Relaxed point defects in PbTiP2O8 (C2/c)

Each is one defect in a periodic cell, named by the atoms that it adds and removes. Nearby atoms may have rearranged, and its site needn't be the most stable one. Unless it was free, the lattice is the bulk crystal's, which may come from another functional.

S in place of one P atom (O64P15Pb8STi8, charge -1), loosely relaxed in r2SCAN:
96
Lattice="3.6312 5.1807 -7.4038 3.6312 -5.1807 -7.4038 -13.0877 0 -7.381" pbc="T T T"
O -4.644 -0.172 -19.595
Ti -3.451 -1.281 -18.464
O -7.196 -1.478 -17.67
O -2.425 0.228 -17.735
O -4.746 -1.132 -17.11
Pb -0.203 -0.84 -16.702
P -2.553 1.369 -16.687
P -6.177 -1.184 -16.585
Pb -8.509 1.785 -16.589
O -3.99 1.407 -16.163
O -6.466 0.169 -15.901
O -1.537 1.081 -15.595
O -6.271 -2.31 -15.526
O 2.09 0.241 -15.515
O -6.267 2.874 -15.483
Ti -5.264 -3.832 -14.828
Ti 3.062 -1.293 -14.808
Ti -5.273 1.33 -14.777
O -9.048 -3.977 -14.065
O -4.269 -0.206 -14.06
O -0.687 -1.064 -13.937
O -8.992 1.597 -13.923
S -7.946 -4.915 -13.659
O -4.126 -2.695 -13.69
O 4.241 -0.15 -13.689
O -4.106 2.501 -13.691
O -6.653 -4.071 -13.506
O 1.782 -1.395 -13.419
O -6.546 1.212 -13.397
P -4.42 -1.338 -12.999
Pb -2.002 0.867 -12.996
P 3.961 1.21 -13.004
P -4.393 3.853 -12.996
P 0.355 -1.358 -12.879
Pb -10.084 -1.981 -12.765
P -7.975 1.256 -12.845
O -5.838 -1.382 -12.501
O 2.531 1.169 -12.471
O -5.833 3.811 -12.489
O 0.074 -2.721 -12.209
O -8.288 -0.087 -12.185
O 0.087 2.449 -12.196
O -3.374 -1.067 -11.926
O 4.994 1.466 -11.924
O -3.378 4.109 -11.904
O 0.259 -0.246 -11.803
O -8.055 2.349 -11.753
O -8.238 -2.652 -11.656
Ti -7.195 -1.417 -11.125
Ti 1.264 1.286 -11.086
O 2.256 -2.357 -10.409
O 2.255 2.83 -10.386
O -10.721 -1.518 -10.26
O -5.961 0.271 -10.297
O -2.471 1.086 -10.252
O -2.507 -4.092 -10.226
O -5.887 -2.477 -9.982
O 2.442 0.125 -9.99
O -5.891 2.769 -9.959
O -0.029 -3.791 -9.725
O -0.007 1.396 -9.706
O -8.271 -1.095 -9.55
Pb 4.538 -3.418 -9.416
Pb -3.892 -0.846 -9.405
P 2.194 -1.246 -9.318
P -6.148 1.394 -9.278
P 2.146 3.955 -9.324
P -1.458 -3.808 -9.175
P -9.724 -1.189 -9.156
P -1.44 1.349 -9.172
O -7.597 1.443 -8.773
O 0.718 3.992 -8.787
O 0.78 -1.224 -8.747
O -1.707 -2.454 -8.495
O -10.072 0.191 -8.538
O -1.719 2.709 -8.49
O 3.283 -1.555 -8.315
O 3.183 3.672 -8.257
O -1.525 0.229 -8.117
O -5.152 1.192 -8.143
Ti -0.53 -1.308 -7.381
O 0.414 -2.858 -6.663
O 0.44 2.349 -6.679
O -7.895 -0.192 -6.642
O -4.34 -1.09 -6.521
O 0.599 -0.133 -6.284
O -1.853 -1.404 -6.023
Pb -5.627 0.871 -5.675
P 0.305 1.217 -5.626
P -3.277 -1.374 -5.481
Pb 2.655 3.381 -5.528
O -1.126 1.199 -5.104
O 1.322 1.522 -4.532
O -3.366 -0.248 -4.412
Ti -2.398 1.289 -3.706
O -1.203 0.129 -2.61

S in place of one P atom (O64P15Pb8STi8, atomic moments summing to 0.9 μB), loosely relaxed in r2SCAN:
96
Lattice="3.6312 5.1807 -7.4038 3.6312 -5.1807 -7.4038 -13.0877 0 -7.381" pbc="T T T"
O -4.641 -0.081 -19.638
O -2.44 0.244 -17.754
O -7.235 -1.503 -17.651
O -4.763 -1.177 -17.138
P -2.557 1.37 -16.696
P -6.186 -1.224 -16.59
Pb -0.197 -0.835 -16.597
O -3.994 1.397 -16.175
O -6.461 0.126 -15.896
O -1.527 1.091 -15.615
O -6.272 -2.357 -15.533
O 2.062 0.231 -15.536
O -6.31 2.815 -15.544
Ti 3.08 -1.293 -14.802
Ti -5.28 1.294 -14.798
O -4.279 -0.235 -14.078
O -0.654 -1.075 -13.955
O -9.05 1.488 -13.956
O -8.958 -3.707 -13.927
O -4.121 -2.722 -13.698
O 4.27 -0.121 -13.697
O -4.118 2.471 -13.708
O -6.603 -3.967 -13.351
O 1.812 -1.394 -13.402
O -6.575 1.195 -13.429
P -4.392 -1.362 -13.017
P 3.991 1.23 -13.004
P -4.39 3.825 -13.016
S -7.986 -3.951 -12.874
P 0.378 -1.36 -12.882
Pb -2.019 0.85 -12.921
P -8.002 1.23 -12.884
O -5.826 -1.393 -12.498
O 2.559 1.189 -12.474
O -5.821 3.79 -12.488
O 0.095 -2.713 -12.192
O -8.278 -0.118 -12.184
O 0.103 2.462 -12.187
O -3.353 -1.086 -11.949
O 5.022 1.519 -11.927
O -3.347 4.096 -11.95
O -8.124 -2.889 -11.839
O 0.263 -0.234 -11.819
O -8.107 2.373 -11.845
Ti -7.055 -1.25 -11.072
Ti 1.272 1.287 -11.094
Ti -7.055 3.862 -11.06
O 2.294 -2.369 -10.365
O -6.04 0.25 -10.357
O 2.289 2.808 -10.359
O -2.466 -4.095 -10.274
O -10.858 -1.469 -10.26
O -2.467 1.076 -10.265
O -5.906 -2.456 -9.973
O 2.447 0.114 -9.99
O -5.885 2.725 -9.969
O -0.005 -3.792 -9.705
O -8.386 -1.217 -9.72
O -0.004 1.387 -9.705
Pb 4.567 -3.42 -9.415
P 2.176 -1.242 -9.294
P -6.152 1.365 -9.29
Pb 4.537 1.699 -9.253
P 2.161 3.947 -9.313
P -1.441 -3.823 -9.19
P -9.812 -1.227 -9.183
Pb -3.809 -0.869 -9.211
P -1.441 1.356 -9.185
O 0.737 -1.207 -8.784
O -7.604 1.395 -8.797
O 0.729 3.982 -8.791
O -1.725 -2.469 -8.503
O -10.077 0.126 -8.484
O -1.717 2.707 -8.492
O 3.203 -1.521 -8.221
O -5.138 1.091 -8.208
O 3.19 3.677 -8.229
O -1.557 0.226 -8.127
Ti -0.55 -1.305 -7.403
Ti -8.874 1.306 -7.445
O 0.47 -2.819 -6.654
O -7.924 -0.224 -6.666
O 0.496 2.355 -6.654
O -4.29 -1.104 -6.559
O 0.641 -0.133 -6.278
O -1.821 -1.398 -6.001
Pb 2.72 3.418 -5.65
P 0.345 1.226 -5.605
Pb 2.63 -1.632 -5.465
P -3.256 -1.369 -5.484
Pb -5.649 0.83 -5.496
O -1.088 1.199 -5.094
O 1.374 1.482 -4.512
O -3.379 -0.232 -4.429
Ti -2.369 1.292 -3.696
O -1.186 0.111 -2.612
